Relaxed structures: P63mc AlN(10-10) on P42/nmc HfO2(001)

5 cells of AlN(10-10) on 6 of HfO2(001), with [0001] along [110]; the film is strained by +1.4% and −2.5% in the plane and +0.5% along its normal. The learned potential PET-MAD placed the film on the substrate, for up to three pairs of terminations. DFT then relaxed up to 6 Å on each side of the interface, with the rest of the substrate held and the rest of the film rigid, and the same atoms of each slab alone.

The interface (70 Al, 42 Hf, 70 N and 84 O atoms), relaxed in r2SCAN+rVV10:
266
Lattice="3.5642 3.5642 0 -10.6927 10.6927 0 0 0 50.4" pbc="T T F"
O -1.809 3.572 7.043
O 1.755 3.572 7.043
O -5.373 7.136 7.043
O -1.809 7.136 7.043
O -8.937 10.7 7.043
O -5.373 10.7 7.043
Hf 1.76 1.789 7.987
Hf -1.805 5.354 7.987
Hf 1.76 5.354 7.987
Hf -5.369 8.918 7.987
Hf -1.805 8.918 7.987
Hf -5.369 12.482 7.987
O -0.021 1.791 8.92
O -3.586 5.355 8.92
O -0.021 5.355 8.92
O -7.15 8.92 8.92
O -3.586 8.92 8.92
O -7.15 12.484 8.92
O -1.803 3.571 9.652
O 1.761 3.571 9.652
O -5.367 7.135 9.652
O -1.803 7.135 9.652
O -8.932 10.699 9.652
O -5.367 10.699 9.652
Hf -0.024 3.565 10.625
Hf 3.54 3.565 10.625
Hf -3.588 7.129 10.625
Hf -0.024 7.129 10.625
Hf -7.152 10.693 10.625
Hf -3.588 10.693 10.625
O -0.004 1.783 11.623
O -3.569 5.347 11.623
O -0.004 5.347 11.623
O -7.133 8.911 11.623
O -3.569 8.911 11.623
O -7.133 12.476 11.623
O -1.78 3.564 12.221
O 1.784 3.564 12.221
O -5.345 7.129 12.221
O -1.78 7.129 12.221
O -8.909 10.693 12.221
O -5.345 10.693 12.221
Hf -1.782 1.782 13.235
Hf 1.782 1.782 13.235
Hf -5.346 5.346 13.235
Hf -1.782 5.346 13.235
Hf -8.911 8.911 13.235
Hf -5.346 8.911 13.235
O 0 1.782 14.273
O -3.564 5.346 14.273
O 0 5.346 14.273
O -7.128 8.911 14.273
O -3.564 8.911 14.273
O -7.128 12.475 14.273
O -1.782 3.564 14.773
O 1.782 3.564 14.773
O -5.346 7.128 14.773
O -1.782 7.128 14.773
O -8.911 10.693 14.773
O -5.346 10.693 14.773
Hf 0 0 15.811
Hf -3.564 3.564 15.811
Hf 0 3.564 15.811
Hf -7.128 7.128 15.811
Hf -3.564 7.128 15.811
Hf -7.128 10.693 15.811
O 0 1.782 16.849
O -3.564 5.346 16.849
O 0 5.346 16.849
O -7.128 8.911 16.849
O -3.564 8.911 16.849
O -7.128 12.475 16.849
O -1.782 3.564 17.349
O 1.782 3.564 17.349
O -5.346 7.128 17.349
O -1.782 7.128 17.349
O -8.911 10.693 17.349
O -5.346 10.693 17.349
Hf -1.782 1.782 18.387
Hf 1.782 1.782 18.387
Hf -5.346 5.346 18.387
Hf -1.782 5.346 18.387
Hf -8.911 8.911 18.387
Hf -5.346 8.911 18.387
O -7.115 12.911 19.249
O 0.013 5.737 19.31
O -3.554 9.267 19.302
O -0.009 1.75 19.389
O -3.581 5.31 19.373
O -7.142 8.897 19.453
O -8.764 10.874 19.997
O 1.654 3.705 20.103
O -1.644 3.838 20.081
O -1.937 7.255 20.105
O -5.186 7.359 20.071
O -5.497 10.766 20.072
Hf 0.053 0.09 20.837
Hf -3.567 3.697 20.804
Hf -7.107 7.17 20.794
Hf -7.189 10.52 21.248
Hf -0.002 3.686 21.289
Hf -3.578 7.216 21.376
O -7.089 12.518 21.755
O 0.293 5.619 21.916
O -0.308 1.773 21.966
O -3.904 5.304 22.011
O -3.241 9.149 21.957
O -7.556 8.657 22.083
O -8.929 10.846 22.728
O -5.037 7.529 22.906
O 1.333 3.492 23.005
O -1.491 3.94 23.031
O -5.958 10.394 23.047
O -2.194 7.013 23.164
Hf -5.734 12.43 23.326
Hf -1.82 1.95 23.429
Hf -5.362 5.505 23.475
Hf 1.535 1.804 24.041
Hf -6.009 8.727 24.347
Hf -1.829 5.43 24.471
O -7.212 12.967 24.492
O -0.37 1.237 24.658
O 0.287 5.978 24.69
O -6.494 6.664 24.712
O -3.982 4.939 24.812
O -8.02 8.792 24.839
Al 3.026 3.526 26.111
N -4.808 8.629 26.149
N 1.619 2.221 26.173
N -0.686 4.295 26.275
N -2.445 6.517 26.274
N -6.748 10.759 26.314
Al 0.678 5.588 26.432
Al -1.147 7.866 26.387
Al -3.431 9.925 26.385
Al -5.466 12.077 26.378
Al 0.055 2.78 27.08
Al -4.072 7.124 27.075
N -9.707 10.091 27.118
Al -8.321 11.415 27.091
N -1.278 1.413 27.155
N -5.429 5.782 27.219
N -3.317 3.613 27.333
Al -2.003 4.954 27.338
N -7.531 7.881 27.304
Al -6.245 9.286 27.272
N 0.551 3.237 28.917
N -3.678 7.552 28.916
N -7.951 11.838 28.932
Al -6.606 13.194 28.932
Al 1.918 4.57 28.957
Al -2.323 8.896 29
N -5.791 9.686 29.034
Al -4.46 11.033 29.05
N -1.548 5.408 29.066
Al -0.208 6.738 29.077
N -0.127 0.408 29.891
Al 1.223 1.76 29.864
N -2.253 2.52 29.921
Al -0.907 3.862 29.912
N -4.399 4.705 29.931
Al -3.066 6.057 29.913
N -6.513 6.824 29.932
Al -5.172 8.168 29.903
N -8.677 8.992 29.904
Al -7.329 10.343 29.893
N 1.663 2.194 31.685
Al 3.009 3.541 31.693
N -0.475 4.333 31.685
Al 0.87 5.679 31.693
N -2.614 6.472 31.685
Al -1.268 7.818 31.693
N -4.752 8.61 31.685
Al -3.407 9.956 31.693
N -6.891 10.749 31.685
Al -5.545 12.095 31.693
N -1.189 1.482 32.611
Al 0.157 2.827 32.604
N -3.327 3.62 32.611
Al -1.981 4.966 32.604
N -5.466 5.759 32.611
Al -4.12 7.104 32.604
N -7.604 7.897 32.611
Al -6.258 9.243 32.604
N -9.743 10.036 32.611
Al -8.397 11.382 32.604
N 0.594 3.264 34.385
Al 1.939 4.61 34.392
N -1.544 5.402 34.385
Al -0.199 6.748 34.392
N -3.683 7.541 34.385
Al -2.338 8.887 34.392
N -5.822 9.679 34.385
Al -4.476 11.025 34.392
N -7.96 11.818 34.385
Al -6.615 13.164 34.392
N -0.119 0.412 35.311
Al 1.226 1.758 35.304
N -2.258 2.551 35.311
Al -0.912 3.897 35.304
N -4.396 4.69 35.311
Al -3.051 6.035 35.304
N -6.535 6.828 35.311
Al -5.189 8.174 35.304
N -8.674 8.967 35.311
Al -7.328 10.312 35.304
N 1.663 2.194 37.084
Al 3.009 3.541 37.092
N -0.475 4.333 37.084
Al 0.87 5.679 37.092
N -2.614 6.472 37.084
Al -1.268 7.818 37.092
N -4.752 8.61 37.084
Al -3.407 9.956 37.092
N -6.891 10.749 37.084
Al -5.545 12.095 37.092
N -1.189 1.482 38.011
Al 0.157 2.827 38.003
N -3.327 3.62 38.011
Al -1.981 4.966 38.003
N -5.466 5.759 38.011
Al -4.12 7.104 38.003
N -7.604 7.897 38.011
Al -6.258 9.243 38.003
N -9.743 10.036 38.011
Al -8.397 11.382 38.003
N 0.6 3.268 39.786
Al 1.949 4.618 39.798
N -1.538 5.407 39.786
Al -0.189 6.756 39.798
N -3.677 7.545 39.786
Al -2.328 8.895 39.798
N -5.815 9.684 39.786
Al -4.467 11.033 39.798
N -7.954 11.822 39.786
Al -6.605 13.172 39.798
N -0.118 0.412 40.704
Al 1.217 1.747 40.661
N -2.256 2.55 40.704
Al -0.922 3.885 40.661
N -4.395 4.689 40.704
Al -3.06 6.024 40.661
N -6.534 6.828 40.704
Al -5.199 8.162 40.661
N -8.672 8.966 40.704
Al -7.337 10.301 40.661
N 1.688 2.214 42.497
N -0.451 4.353 42.497
N -2.59 6.491 42.497
N -4.728 8.63 42.497
N -6.867 10.769 42.497
Al 3.032 3.561 42.568
Al 0.893 5.699 42.568
Al -1.245 7.838 42.568
Al -3.384 9.976 42.568
Al -5.522 12.115 42.568
Al 0.068 2.734 43.152
Al -2.071 4.872 43.152
Al -4.209 7.011 43.152
Al -6.348 9.15 43.152
Al -8.486 11.288 43.152
N -1.166 1.502 43.357
N -3.305 3.64 43.357
N -5.443 5.779 43.357
N -7.582 7.917 43.357
N -9.72 10.056 43.357

The strained slab of P63mc AlN(10-10) alone (70 Al and 70 N atoms), relaxed in r2SCAN+rVV10:
140
Lattice="3.5642 3.5642 0 -10.6927 10.6927 0 0 0 30.24" pbc="T T F"
N 1.674 2.204 6.597
N -0.465 4.342 6.597
N -2.603 6.481 6.597
N -4.742 8.62 6.597
N -6.881 10.758 6.597
Al 2.906 3.436 6.809
Al 0.767 5.574 6.809
Al -1.371 7.713 6.809
Al -3.51 9.851 6.809
Al -5.649 11.99 6.809
Al 0.17 2.839 7.388
Al -1.968 4.978 7.389
Al -4.107 7.116 7.388
Al -6.245 9.255 7.389
Al -8.384 11.393 7.388
N -1.176 1.493 7.47
N -3.315 3.631 7.47
N -5.453 5.77 7.47
N -7.592 7.908 7.47
N -9.73 10.047 7.47
N 0.585 3.255 9.256
Al 1.921 4.591 9.299
N -1.553 5.393 9.256
Al -0.217 6.729 9.299
N -3.692 7.532 9.256
Al -2.356 8.868 9.299
N -5.831 9.67 9.256
Al -4.494 11.006 9.299
N -7.969 11.809 9.256
Al -6.633 13.145 9.299
N -0.125 0.407 10.182
Al 1.226 1.757 10.162
N -2.263 2.545 10.182
Al -0.913 3.895 10.162
N -4.402 4.684 10.182
Al -3.051 6.034 10.162
N -6.54 6.822 10.182
Al -5.19 8.172 10.162
N -8.679 8.961 10.182
Al -7.328 10.311 10.162
N 1.653 2.185 11.958
Al 2.998 3.531 11.965
N -0.485 4.323 11.958
Al 0.86 5.669 11.965
N -2.624 6.462 11.958
Al -1.279 7.808 11.965
N -4.763 8.6 11.958
Al -3.417 9.946 11.965
N -6.901 10.739 11.958
Al -5.556 12.085 11.965
N -1.199 1.472 12.884
Al 0.147 2.818 12.877
N -3.337 3.611 12.884
Al -1.992 4.956 12.877
N -5.476 5.749 12.884
Al -4.13 7.095 12.877
N -7.614 7.888 12.884
Al -6.269 9.233 12.877
N -9.753 10.026 12.884
Al -8.407 11.372 12.877
N 0.584 3.254 14.657
Al 1.929 4.6 14.665
N -1.555 5.393 14.657
Al -0.209 6.739 14.665
N -3.693 7.531 14.657
Al -2.348 8.877 14.665
N -5.832 9.67 14.657
Al -4.486 11.016 14.665
N -7.97 11.808 14.657
Al -6.625 13.154 14.665
N -0.13 0.403 15.584
Al 1.216 1.748 15.576
N -2.268 2.541 15.584
Al -0.922 3.887 15.576
N -4.407 4.68 15.584
Al -3.061 6.026 15.576
N -6.545 6.818 15.584
Al -5.199 8.164 15.576
N -8.684 8.957 15.584
Al -7.338 10.303 15.576
N 1.653 2.185 17.357
Al 2.998 3.531 17.364
N -0.485 4.323 17.357
Al 0.86 5.669 17.364
N -2.624 6.462 17.357
Al -1.279 7.808 17.364
N -4.763 8.6 17.357
Al -3.417 9.946 17.364
N -6.901 10.739 17.357
Al -5.556 12.085 17.364
N -1.199 1.472 18.283
Al 0.147 2.818 18.276
N -3.337 3.611 18.283
Al -1.992 4.956 18.276
N -5.476 5.749 18.283
Al -4.13 7.095 18.276
N -7.614 7.888 18.283
Al -6.269 9.233 18.276
N -9.753 10.026 18.283
Al -8.407 11.372 18.276
N 0.59 3.258 20.059
Al 1.939 4.608 20.07
N -1.548 5.397 20.059
Al -0.2 6.746 20.07
N -3.687 7.535 20.059
Al -2.338 8.885 20.07
N -5.825 9.674 20.059
Al -4.477 11.023 20.07
N -7.964 11.813 20.059
Al -6.615 13.162 20.07
Al 1.207 1.737 20.933
Al -0.932 3.875 20.933
Al -3.07 6.014 20.933
Al -5.209 8.152 20.933
Al -7.347 10.291 20.933
N -0.128 0.402 20.976
N -2.267 2.541 20.976
N -4.405 4.679 20.976
N -6.544 6.818 20.976
N -8.682 8.956 20.976
N 1.677 2.205 22.77
Al 3.022 3.551 22.84
N -0.461 4.343 22.77
Al 0.883 5.69 22.84
N -2.6 6.482 22.77
Al -1.255 7.828 22.84
N -4.738 8.62 22.77
Al -3.394 9.967 22.84
N -6.877 10.759 22.77
Al -5.532 12.105 22.84
Al 0.058 2.724 23.425
Al -2.081 4.863 23.425
Al -4.219 7.001 23.425
Al -6.358 9.14 23.425
Al -8.496 11.278 23.425
N -1.176 1.492 23.629
N -3.315 3.63 23.629
N -5.453 5.769 23.629
N -7.592 7.907 23.629
N -9.73 10.046 23.629
